Relaxed structures: R-3m RbSmO2(10-14) on Pm-3m SrTiO3(110)

3 cells of RbSmO2(10-14) on 4 of SrTiO3(110), with [20-2-1] along [001]; the film is strained by +3.0% and +1.3% in the plane and −1.1% along its normal. The learned potential PET-MAD placed the film on the substrate, for up to three pairs of terminations. DFT then relaxed up to 6 Å on each side of the interface, with the rest of the substrate held and the rest of the film rigid, and the same atoms of each slab alone.

The interface (126 O, 21 Rb, 21 Sm, 28 Sr and 28 Ti atoms), relaxed in r2SCAN+rVV10:
224
Lattice="7.804 0 0 0 11.0365 0 0 0 50.4" pbc="T T F"
O 1.954 4.438 6.899
O 5.856 4.438 6.899
O 1.954 9.956 6.899
O 5.856 9.956 6.899
O 0.002 2.602 7.805
O 3.904 2.602 7.805
O 0.002 8.12 7.805
O 3.904 8.12 7.805
Ti 1.952 3.034 7.928
Ti 5.854 3.034 7.928
Ti 1.952 8.552 7.928
Ti 5.854 8.552 7.928
Sr 0.002 0.075 7.981
Sr 3.904 0.075 7.981
Sr 0.002 5.593 7.981
Sr 3.904 5.593 7.981
O 1.952 1.203 9.218
O 5.854 1.203 9.218
O 1.952 6.721 9.218
O 5.854 6.721 9.218
O 1.951 3.964 9.478
O 5.853 3.964 9.478
O 1.951 9.482 9.478
O 5.853 9.482 9.478
Ti 1.953 0.065 10.705
Ti 5.855 0.065 10.705
O 0 5.502 10.713
O 3.902 5.502 10.713
Ti 1.953 5.583 10.705
Ti 5.855 5.583 10.705
O 0 11.02 10.713
O 3.902 11.02 10.713
Sr 0.001 2.793 10.751
Sr 3.903 2.793 10.751
Sr 0.001 8.312 10.751
Sr 3.903 8.312 10.751
O 1.951 1.38 12.098
O 5.853 1.38 12.098
O 1.951 4.139 12.098
O 5.853 4.139 12.098
O 1.951 6.898 12.098
O 5.853 6.898 12.098
O 1.951 9.657 12.098
O 5.853 9.657 12.098
Sr 0 0 13.477
Sr 3.902 0 13.477
O 0 2.759 13.477
Ti 1.951 2.759 13.477
O 3.902 2.759 13.477
Ti 5.853 2.759 13.477
Sr 0 5.518 13.477
Sr 3.902 5.518 13.477
O 0 8.277 13.477
Ti 1.951 8.277 13.477
O 3.902 8.277 13.477
Ti 5.853 8.277 13.477
O 1.951 1.38 14.857
O 5.853 1.38 14.857
O 1.951 4.139 14.857
O 5.853 4.139 14.857
O 1.951 6.898 14.857
O 5.853 6.898 14.857
O 1.951 9.657 14.857
O 5.853 9.657 14.857
O 0 0 16.236
Ti 1.951 0 16.236
O 3.902 0 16.236
Ti 5.853 0 16.236
Sr 0 2.759 16.236
Sr 3.902 2.759 16.236
O 0 5.518 16.236
Ti 1.951 5.518 16.236
O 3.902 5.518 16.236
Ti 5.853 5.518 16.236
Sr 0 8.277 16.236
Sr 3.902 8.277 16.236
O 1.951 1.38 17.616
O 5.853 1.38 17.616
O 1.951 4.139 17.616
O 5.853 4.139 17.616
O 1.951 6.898 17.616
O 5.853 6.898 17.616
O 1.951 9.657 17.616
O 5.853 9.657 17.616
Sr 0 0 18.995
Sr 3.902 0 18.995
O 0 2.759 18.995
Ti 1.951 2.759 18.995
O 3.902 2.759 18.995
Ti 5.853 2.759 18.995
Sr 0 5.518 18.995
Sr 3.902 5.518 18.995
O 0 8.277 18.995
Ti 1.951 8.277 18.995
O 3.902 8.277 18.995
Ti 5.853 8.277 18.995
O 1.921 4.153 20.309
O 5.887 4.176 20.273
O 1.902 9.677 20.325
O 5.9 9.69 20.302
O 1.965 1.401 20.463
O 5.836 1.412 20.466
O 1.97 6.938 20.457
O 5.834 6.945 20.458
Sr 0.002 2.765 21.6
Sr 3.898 2.777 21.693
O 3.901 5.42 21.663
Sr 3.892 8.246 21.742
Sr 7.803 8.264 21.653
O 3.895 10.905 21.653
O 0.004 0.025 21.808
Ti 1.976 0.005 21.769
Ti 5.807 0.015 21.782
O 0.006 5.563 21.763
Ti 1.982 5.563 21.794
Ti 5.828 5.561 21.789
O 5.946 3.862 22.83
O 1.845 3.895 22.928
O 5.905 9.355 22.912
O 1.883 9.38 22.963
O 5.711 1.042 23.35
O 5.776 6.581 23.346
O 2.086 1.044 23.369
O 2.047 6.598 23.352
Ti 1.918 2.808 24.341
Ti 5.864 2.899 24.326
O 7.775 2.412 24.393
O 3.917 2.757 24.423
Sr 0.037 5.447 24.416
Ti 5.825 8.412 24.439
Sr 7.8 10.978 24.399
Ti 1.954 8.436 24.485
O 0.01 7.955 24.619
O 3.891 8.098 24.643
Sr 3.902 0.163 25.06
Sr 3.859 5.339 25.172
O 6 4.238 25.496
O 5.93 9.79 25.539
O 1.874 9.822 25.628
O 1.779 3.994 25.666
O 3.486 1.237 27.29
O 3.647 5.171 27.645
Rb 6.234 6.966 27.845
Sm 2.15 3.25 27.946
Rb 6.215 3.206 27.946
O 3.64 8.748 28.147
Sm 2.142 10.464 28.054
Rb 6.107 10.506 28.09
O 0.631 1.406 28.288
O 0.664 5.099 28.344
Sm 2.25 6.942 28.279
O 0.634 8.665 28.381
O 2.114 3.212 30.296
O 2.051 10.599 30.388
O 2.102 6.868 30.476
Sm 0.535 1.383 30.595
Rb 4.454 1.352 30.559
Sm 0.503 5.03 30.629
Rb 4.499 5.043 30.552
Rb 4.454 8.729 30.702
Sm 0.489 8.75 30.667
O 6.799 3.215 30.842
O 6.807 6.888 30.846
O 6.806 10.578 30.859
O 0.344 1.438 33
O 0.344 5.117 33
O 0.344 8.796 33
Rb 2.752 3.18 33.217
Sm 6.655 3.179 33.214
Rb 2.752 6.859 33.217
Sm 6.655 6.857 33.214
Rb 2.752 10.538 33.217
Sm 6.655 10.536 33.214
O 5.159 1.242 33.429
O 5.159 4.92 33.429
O 5.159 8.599 33.429
O 6.469 3.277 35.585
O 6.469 6.956 35.585
O 6.469 10.635 35.585
Rb 1.073 1.341 35.802
Sm 4.976 1.339 35.799
Rb 1.073 5.02 35.802
Sm 4.976 5.018 35.799
Rb 1.073 8.699 35.802
Sm 4.976 8.697 35.799
O 3.48 3.081 36.014
O 3.48 6.76 36.014
O 3.48 10.439 36.014
O 4.79 1.438 38.17
O 4.79 5.117 38.17
O 4.79 8.796 38.17
Sm 3.298 3.179 38.384
Rb 7.198 3.18 38.386
Sm 3.298 6.857 38.384
Rb 7.198 6.859 38.386
Sm 3.298 10.536 38.384
Rb 7.198 10.538 38.386
O 1.801 1.242 38.598
O 1.801 4.92 38.598
O 1.801 8.599 38.598
O 3.176 3.14 40.655
O 3.176 6.819 40.655
O 3.176 10.498 40.655
Sm 1.73 1.301 40.903
Rb 5.498 1.309 40.893
Sm 1.73 4.979 40.903
Rb 5.498 4.988 40.893
Sm 1.73 8.658 40.903
Rb 5.498 8.667 40.893
O 0.207 3.138 41.09
O 0.207 6.817 41.09
O 0.207 10.495 41.09
O 1.562 1.292 43.136
O 1.562 4.971 43.136
O 1.562 8.65 43.136
Sm 7.778 3.141 43.227
Sm 7.778 6.82 43.227
Sm 7.778 10.499 43.227
O 6.445 1.302 43.456
O 6.445 4.981 43.456
O 6.445 8.66 43.456
Rb 3.867 3.145 43.685
Rb 3.867 6.824 43.685
Rb 3.867 10.502 43.685

The strained slab of R-3m RbSmO2(10-14) alone (42 O, 21 Rb and 21 Sm atoms), relaxed in r2SCAN+rVV10:
84
Lattice="7.804 0 0 0 11.0365 0 0 0 28.8" pbc="T T F"
Rb 6.334 3.159 6.441
Rb 6.334 6.837 6.441
Rb 6.332 10.516 6.443
O 3.857 1.32 6.629
O 3.857 5 6.629
O 3.857 8.678 6.629
Sm 2.459 3.159 6.819
Sm 2.459 6.838 6.819
Sm 2.458 10.517 6.819
O 0.85 1.323 6.912
O 0.851 5.002 6.912
O 0.85 8.68 6.912
O 2.231 3.16 9.034
O 2.23 6.839 9.034
O 2.23 10.517 9.033
Sm 0.641 1.32 9.219
Sm 0.641 4.998 9.219
Sm 0.641 8.677 9.219
Rb 4.646 1.312 9.265
Rb 4.647 4.99 9.265
Rb 4.646 8.669 9.265
O 6.961 3.159 9.437
O 6.961 6.838 9.437
O 6.96 10.517 9.437
O 0.522 1.382 11.604
O 0.522 5.06 11.604
O 0.522 8.739 11.604
Rb 2.93 3.124 11.821
Sm 6.833 3.122 11.818
Rb 2.93 6.803 11.821
Sm 6.833 6.801 11.818
Rb 2.93 10.482 11.821
Sm 6.833 10.48 11.818
O 5.337 1.185 12.033
O 5.337 4.864 12.033
O 5.337 8.543 12.033
O 6.647 3.221 14.189
O 6.647 6.9 14.189
O 6.647 10.579 14.189
Rb 1.251 1.285 14.406
Sm 5.155 1.283 14.403
Rb 1.251 4.963 14.406
Sm 5.155 4.962 14.403
Rb 1.251 8.642 14.406
Sm 5.155 8.64 14.403
O 3.658 3.025 14.618
O 3.658 6.703 14.618
O 3.658 10.382 14.618
O 4.968 1.382 16.774
O 4.968 5.06 16.774
O 4.968 8.739 16.774
Sm 3.476 3.122 16.988
Rb 7.376 3.124 16.991
Sm 3.476 6.801 16.988
Rb 7.376 6.803 16.991
Sm 3.476 10.48 16.988
Rb 7.376 10.482 16.991
O 1.979 1.185 17.202
O 1.979 4.864 17.202
O 1.979 8.543 17.202
O 3.354 3.084 19.259
O 3.354 6.762 19.259
O 3.354 10.441 19.259
Sm 1.908 1.244 19.507
Rb 5.676 1.253 19.497
Sm 1.908 4.923 19.507
Rb 5.676 4.932 19.497
Sm 1.908 8.602 19.507
Rb 5.676 8.611 19.497
O 0.385 3.082 19.694
O 0.385 6.76 19.694
O 0.385 10.439 19.694
O 1.74 1.236 21.74
O 1.74 4.915 21.74
O 1.74 8.594 21.74
Sm 0.152 3.085 21.831
Sm 0.152 6.764 21.831
Sm 0.152 10.443 21.831
O 6.623 1.246 22.06
O 6.623 4.924 22.06
O 6.623 8.603 22.06
Rb 4.045 3.088 22.289
Rb 4.045 6.767 22.289
Rb 4.045 10.446 22.289
